Relaxed structures: In0.5Al0.5As/GaSb on In0.625Al0.375As(001)

Each layer is strained to the substrate's lattice, and an alloy is one quasirandom cell.

Bulk In0.5Al0.5As, strained in its (001) plane (In0.5Al0.5As), relaxed in r2SCAN+rVV10:
{"group": "C2", "cell": {"a": 11.856, "b": 11.856, "c": 11.61, "beta": 90.0}, "sites": [["Al", "4c", 0.1211, 0.6249, 0.8704], ["Al", "4c", 0.1213, 0.625, 0.3796], ["Al", "4c", 0.1249, 0.8711, 0.6211], ["Al", "4c", 0.125, 0.3789, 0.6199], ["As", "2a", 0, 0.2497, 0], ["As", "2a", 0, 0.7365, 0], ["As", "2b", 0, 0.2627, 0.5], ["As", "2b", 0, 0.7498, 0.5], ["As", "4c", 0.0065, 0.9938, 0.7399], ["As", "4c", 0.0066, 0.5068, 0.74], ["As", "4c", 0.2369, 0.7505, 0.7498], ["As", "4c", 0.2433, 0.4932, 0.4904], ["As", "4c", 0.2436, 0.5062, 0.99], ["As", "4c", 0.25, 0.7501, 0.2699], ["In", "4c", 0.1249, 0.3793, 0.1296], ["In", "4c", 0.1249, 0.8706, 0.1297], ["In", "4c", 0.1294, 0.125, 0.3796], ["In", "4c", 0.1296, 0.125, 0.8704]]}

A superlattice of the two layers (12 Al, 24 As, 24 Ga, 12 In and 24 Sb atoms), relaxed in r2SCAN:
96
Lattice="8.3835 0 0 0 8.3835 0 0 0 36.2379" pbc="T T T"
Al 4.209 4.209 0.65
Al 8.362 4.211 0.666
Al 4.211 8.364 0.679
In 8.358 8.364 0.692
As 2.098 4.194 1.955
As 6.28 4.286 2.039
As 2.207 0.001 2.084
As 6.169 8.288 2.169
In 2.138 2.136 3.591
In 6.249 2.132 3.587
In 2.136 6.25 3.59
Al 6.252 6.25 3.557
As 8.269 6.282 4.957
As 0 2.093 5.086
As 4.315 6.168 5.079
As 4.195 2.203 5.208
Al 4.226 4.225 6.59
In 8.342 4.228 6.587
In 4.229 8.341 6.587
In 8.34 8.339 6.586
As 2.201 4.307 7.983
As 6.172 4.194 8.101
As 2.093 8.276 8.099
As 6.284 0 8.217
In 2.134 2.134 9.487
Al 6.252 2.131 9.494
Al 2.13 6.254 9.478
Al 6.254 6.256 9.486
As -0.001 6.165 10.76
As 8.274 2.211 10.878
As 4.193 6.284 10.886
As 4.306 2.098 11.002
In 8.345 8.344 12.25
Al 4.223 4.226 12.293
Al 8.348 4.228 12.277
Al 4.225 8.348 12.291
As 2.185 0 13.64
As 2.091 4.197 13.558
As 6.289 4.314 13.686
As 6.192 8.268 13.767
In 2.112 2.121 15.164
In 6.272 2.119 15.164
In 2.111 6.267 15.172
Al 6.271 6.271 15.202
As 8.293 6.285 16.636
As 8.383 2.1 16.713
As 4.283 6.27 16.671
As 4.193 2.112 16.75
Ga 8.365 4.21 18.035
Ga 4.21 8.365 18.043
Ga 8.365 8.366 18.024
Ga 4.211 4.211 18.07
Sb 2.088 4.212 19.597
Sb 6.297 4.193 19.637
Sb 2.091 8.363 19.584
Sb 6.293 8.382 19.623
Ga 2.093 2.093 21.138
Ga 6.292 2.093 21.184
Ga 2.093 6.291 21.177
Ga 6.292 6.291 21.188
Sb 0.012 2.094 22.734
Sb 4.181 2.095 22.729
Sb 0.004 6.29 22.75
Sb 4.189 6.289 22.743
Ga 0.005 0.004 24.307
Ga 4.189 0.004 24.305
Ga 0.005 4.188 24.306
Ga 4.189 4.189 24.303
Sb 2.096 0 25.874
Sb 6.29 0.002 25.868
Sb 2.097 4.192 25.876
Sb 6.289 4.19 25.87
Ga 2.094 2.094 27.439
Ga 6.291 2.094 27.438
Ga 2.094 6.289 27.441
Ga 6.291 6.29 27.44
Sb 0.001 2.096 29.009
Sb 4.192 2.087 28.996
Sb 0.003 6.288 29.016
Sb 4.191 6.295 29.003
Ga 4.188 4.186 30.547
Ga 0.005 0.005 30.583
Ga 4.189 0.004 30.581
Ga 0.005 4.188 30.584
Sb 6.288 0.002 32.143
Sb 2.116 4.181 32.136
Sb 6.269 4.188 32.12
Sb 2.099 0.012 32.158
Ga 2.118 2.105 33.741
Ga 6.27 2.104 33.701
Ga 2.117 6.28 33.695
Ga 6.269 6.278 33.69
Sb -0.001 6.21 35.211
Sb 4.215 2.088 35.323
Sb 8.366 2.173 35.251
Sb 4.194 6.294 35.284
